Relaxed structures from a DFT study of CH3F adsorbed on Si(100)-(2×1), with one H on each dimer atom

They can include metastable forms and reference structures, such as a clean host or a free molecule. Learned potentials proposed many of the starting structures, and made any amorphous part.

A slab (CFH27Si56), relaxed in r2SCAN+rVV10 with the first 32 atoms held:
85
Lattice="10.8715 0 0 0 10.8715 0 0 0 27" pbc="T T F"
H 0.806 0.806 5.006
H 6.239 0.804 5
H 1.912 1.912 5.006
H 7.35 1.914 5
H 3.524 3.524 5.006
H 8.957 3.522 5
H 4.63 4.63 5.006
H 10.068 4.632 5
H 0.804 6.239 5
H 6.242 6.242 5.006
H 7.348 7.348 5.006
H 1.914 7.35 5
H 3.522 8.957 5
H 8.959 8.959 5.006
H 4.632 10.068 5
H 10.066 10.066 5.006
Si 0 0 5.928
Si 5.436 0 5.928
Si 2.718 2.718 5.928
Si 8.154 2.718 5.928
Si 0 5.436 5.928
Si 5.436 5.436 5.928
Si 2.718 8.154 5.928
Si 8.154 8.154 5.928
Si 4.077 1.359 7.287
Si 9.513 1.359 7.287
Si 1.359 4.077 7.287
Si 6.795 4.077 7.287
Si 4.077 6.795 7.287
Si 9.513 6.795 7.287
Si 1.359 9.513 7.287
Si 6.795 9.513 7.287
Si 8.132 0.023 8.644
Si 5.459 2.695 8.644
Si 10.849 2.74 8.644
Si 8.177 5.412 8.643
Si 2.695 5.46 8.644
Si 0.024 8.131 8.644
Si 5.411 8.177 8.643
Si 2.741 10.848 8.644
Si 1.359 1.358 9.918
Si 4.077 4.078 9.916
Si 6.794 6.795 9.915
Si 9.514 9.514 9.918
Si 6.796 1.359 10.084
Si 9.514 4.077 10.084
Si 1.36 6.795 10.086
Si 4.075 9.511 10.085
Si 2.718 2.719 11.23
Si 5.437 5.436 11.232
Si 8.152 8.154 11.229
Si 0.002 10.87 11.238
Si 5.434 0 11.482
Si 8.157 2.718 11.484
Si 0.001 5.437 11.486
Si 2.716 8.155 11.491
Si 9.591 1.284 12.727
Si 3.998 1.434 12.72
Si 1.435 3.998 12.725
Si 6.721 4.153 12.723
Si 4.155 6.718 12.727
Si 9.435 6.874 12.721
Si 6.871 9.438 12.72
Si 1.282 9.59 12.738
Si 0.51 2.209 13.948
Si 4.935 3.217 13.938
Si 3.233 4.919 13.938
Si 7.65 5.942 13.941
Si 5.949 7.646 13.941
Si 10.353 8.664 13.947
Si 8.655 10.369 13.942
Si 2.216 0.51 13.952
H 2.608 0.142 15.343
H 0.13 2.592 15.34
H 5.309 2.843 15.334
H 2.865 5.281 15.339
H 8.027 5.566 15.336
H 5.578 8.027 15.337
H 10.7 8.284 15.345
H 8.274 10.744 15.336
H 2.661 8.144 15.432
C 2.459 7.96 16.491
H 1.761 7.129 16.597
H 3.39 7.745 17.016
F 1.886 9.098 17.04

A slab (CFH27Si56), relaxed in r2SCAN+rVV10 with the first 32 atoms held:
85
Lattice="10.8715 0 0 0 10.8715 0 0 0 27" pbc="T T F"
H 0.806 0.806 5.006
H 6.239 0.804 5
H 1.912 1.912 5.006
H 7.35 1.914 5
H 3.524 3.524 5.006
H 8.957 3.522 5
H 4.63 4.63 5.006
H 10.068 4.632 5
H 0.804 6.239 5
H 6.242 6.242 5.006
H 7.348 7.348 5.006
H 1.914 7.35 5
H 3.522 8.957 5
H 8.959 8.959 5.006
H 4.632 10.068 5
H 10.066 10.066 5.006
Si 0 0 5.928
Si 5.436 0 5.928
Si 2.718 2.718 5.928
Si 8.154 2.718 5.928
Si 0 5.436 5.928
Si 5.436 5.436 5.928
Si 2.718 8.154 5.928
Si 8.154 8.154 5.928
Si 4.077 1.359 7.287
Si 9.513 1.359 7.287
Si 1.359 4.077 7.287
Si 6.795 4.077 7.287
Si 4.077 6.795 7.287
Si 9.513 6.795 7.287
Si 1.359 9.513 7.287
Si 6.795 9.513 7.287
Si 8.131 0.023 8.644
Si 5.459 2.695 8.643
Si 10.849 2.742 8.643
Si 8.178 5.413 8.643
Si 2.694 5.459 8.644
Si 0.024 8.13 8.644
Si 5.413 8.177 8.643
Si 2.741 10.848 8.643
Si 1.359 1.36 9.917
Si 4.076 4.077 9.917
Si 6.796 6.795 9.917
Si 9.513 9.512 9.917
Si 6.794 1.359 10.083
Si 9.514 4.079 10.085
Si 1.359 6.795 10.086
Si 4.075 9.511 10.084
Si 0.001 0 11.23
Si 2.718 2.718 11.234
Si 5.435 5.437 11.23
Si 8.154 8.153 11.234
Si 8.155 2.719 11.481
Si 0.001 5.437 11.49
Si 2.717 8.153 11.487
Si 5.434 10.87 11.483
Si 9.588 1.283 12.72
Si 4 1.434 12.724
Si 1.439 4.001 12.73
Si 6.718 4.153 12.719
Si 4.153 6.716 12.726
Si 9.437 6.875 12.731
Si 6.869 9.436 12.724
Si 1.28 9.589 12.725
Si 2.212 0.504 13.945
Si 0.507 2.206 13.94
Si 4.933 3.221 13.94
Si 3.233 4.925 13.948
Si 7.64 5.943 13.94
Si 5.94 7.648 13.945
Si 10.36 8.67 13.948
Si 8.656 10.369 13.94
H 2.588 0.129 15.34
H 0.122 2.575 15.335
H 5.314 2.843 15.333
H 2.872 5.3 15.345
H 8.008 5.556 15.335
H 5.565 8.024 15.34
H 10.737 8.311 15.345
H 8.278 10.75 15.333
H 0.128 5.54 15.451
C 0.165 5.632 16.54
H 10.073 5.976 16.916
F 1.136 6.565 16.878
H 0.43 4.673 16.985
